Relaxed structures from a DFT study of Os on Al's site paired with one Al vacancy in Os2Al3 (I4/mmm)

They can include metastable forms and reference structures, such as a clean host or a free molecule. Learned potentials proposed many of the starting structures, and made any amorphous part.

A periodic cell (Al73Os51), relaxed in r2SCAN:
124
Lattice="7.7646 -7.7646 7.086 7.7646 7.7646 7.086 -7.7646 7.7646 7.086" pbc="T T T"
Os 1.518 1.546 1.501
Al 0.018 -0.014 2.767
Al 4.666 -4.66 4.325
Al 4.674 -1.561 4.313
Al 1.497 1.61 4.282
Al 4.656 1.567 4.3
Al 1.497 4.601 4.282
Al 4.656 4.644 4.3
Al -1.564 1.609 4.403
Al -1.56 4.602 4.408
Os -0.005 0.022 5.548
Os 3.077 0.027 5.531
Os 3.085 3.105 5.556
Os 6.185 -3.106 5.739
Os -3.091 3.105 5.719
Os -0.006 3.104 5.697
Al -7.606 7.631 7.033
Al 1.548 -1.53 7.083
Al 4.517 -1.427 7.053
Al 1.572 1.538 7.102
Al 4.641 1.547 7.087
Al -1.554 4.712 7.136
Al 1.571 4.672 7.102
Al 4.641 4.663 7.087
Al 4.517 7.637 7.055
Al -4.655 7.744 7.087
Al -1.548 7.744 7.089
Al 1.549 7.742 7.085
Os 6.237 -2.947 8.283
Os 9.28 -3.098 8.588
Os 0.011 -0.003 8.623
Os 3.086 0.006 8.63
Os 6.207 -0.035 8.604
Os 9.338 0.027 8.622
Os -3.097 3.105 8.625
Os -0.002 3.105 8.603
Os 3.103 3.105 8.616
Os 6.204 3.105 8.588
Os 9.31 3.105 8.603
Os -3.112 6.214 8.628
Os 0.011 6.214 8.623
Os 3.085 6.203 8.63
Os 6.206 6.243 8.604
Os 9.337 6.185 8.622
Os -3.107 9.316 8.596
Os 0.009 9.312 8.593
Os 3.127 9.342 8.607
Al 7.662 -4.661 9.635
Os 5.069 -4.647 9.775
Al 4.653 -1.581 9.859
Al 7.785 -1.537 9.855
Al 4.666 1.549 9.861
Al -1.535 1.564 9.872
Al 1.526 1.582 9.902
Al 7.745 1.551 9.856
Al -1.535 4.647 9.873
Al 1.525 4.627 9.902
Al 4.666 4.661 9.861
Al 7.746 4.66 9.856
Al -4.682 7.794 9.87
Al -1.551 7.763 9.871
Al 1.568 7.788 9.887
Al 4.649 7.786 9.861
Al -0.006 0.011 11.415
Al 3.099 0.016 11.392
Al 6.203 -0.017 11.399
Al 9.311 0.001 11.381
Al 12.44 0.009 11.401
Al 3.129 3.105 11.406
Al 6.209 3.105 11.407
Al 9.298 3.105 11.39
Al -0.005 6.2 11.414
Al 3.097 6.192 11.393
Al 6.204 6.227 11.398
Al 9.31 6.211 11.38
Al -0.009 9.329 11.395
Al 3.208 9.425 11.355
Al 3.206 12.317 11.359
Al -0.009 12.411 11.395
Al -0.032 3.105 11.526
Os 7.761 -1.574 12.634
Os 10.842 -1.581 12.617
Os 10.847 1.541 12.65
Os 10.846 4.67 12.649
Os 1.595 7.817 12.61
Os 1.571 10.869 12.642
Os 4.645 -1.565 12.661
Os 4.669 1.543 12.662
Os 7.761 1.543 12.654
Os 1.575 1.553 12.664
Os 1.574 4.657 12.665
Os 4.669 4.667 12.662
Os 7.761 4.668 12.653
Os -1.557 7.779 12.651
Os 4.645 7.775 12.658
Os -1.558 10.87 12.667
Os 13.953 1.552 12.828
Al 12.28 3.105 14.132
Al 0.162 6.349 14.116
Al 3.086 3.106 14.176
Al 6.212 3.105 14.168
Al 9.304 3.105 14.163
Al 3.109 6.23 14.173
Al 6.216 6.231 14.175
Al 0.006 9.31 14.168
Al 3.1 9.317 14.189
Al 6.209 9.262 14.22
Al 0.006 12.429 14.168
Al 3.099 12.423 14.19
Os 13.99 1.394 15.379
Os 10.889 4.633 15.69
Os 4.658 4.66 15.682
Os 7.774 4.664 15.679
Os 4.653 7.761 15.714
Al 3.095 3.106 16.921
Al 6.213 3.106 16.926
Al 9.298 3.105 16.944
Al 3.083 6.182 16.956
Al 6.214 6.213 16.957
Al 9.332 6.188 16.973
Al 3.117 9.333 16.971
Al 3.116 12.407 16.971
Os 6.207 6.196 19.737
Os 9.359 6.159 19.697
